Relaxed crystal structures

Zn4TeSe2S (I-42m), relaxed in HSE06:
{"group": "I-42m", "cell": {"a": 5.746, "c": 11.456}, "sites": [["Zn", "8i", 0.2305, 0.2305, 0.3737], ["Te", "2a", 0, 0, 0], ["Se", "4d", 0, 0.5, 0.25], ["S", "2b", 0, 0, 0.5]]}

Zn4TeSe2S (R3m), relaxed in HSE06:
{"group": "R3m", "cell": {"a": 4.064, "c": 39.833}, "sites": [["Te", "3a", 0, 0, 0], ["Zn", "3a", 0, 0, 0.0665], ["Se", "3a", 0, 0, 0.7534], ["Zn", "3a", 0, 0, 0.8155], ["S", "3a", 0, 0, 0.499], ["Zn", "3a", 0, 0, 0.5581], ["Se", "3a", 0, 0, 0.2451], ["Zn", "3a", 0, 0, 0.3067]]}

ZnBe2Se3 (Imm2), relaxed in HSE06:
{"group": "Imm2", "cell": {"a": 3.754, "b": 11.286, "c": 5.352}, "sites": [["Zn", "2a", 0, 0, 0], ["Be", "4d", 0, 0.3303, 0.0015], ["Se", "2b", 0, 0.5, 0.789], ["Se", "4d", 0, 0.178, 0.7356]]}
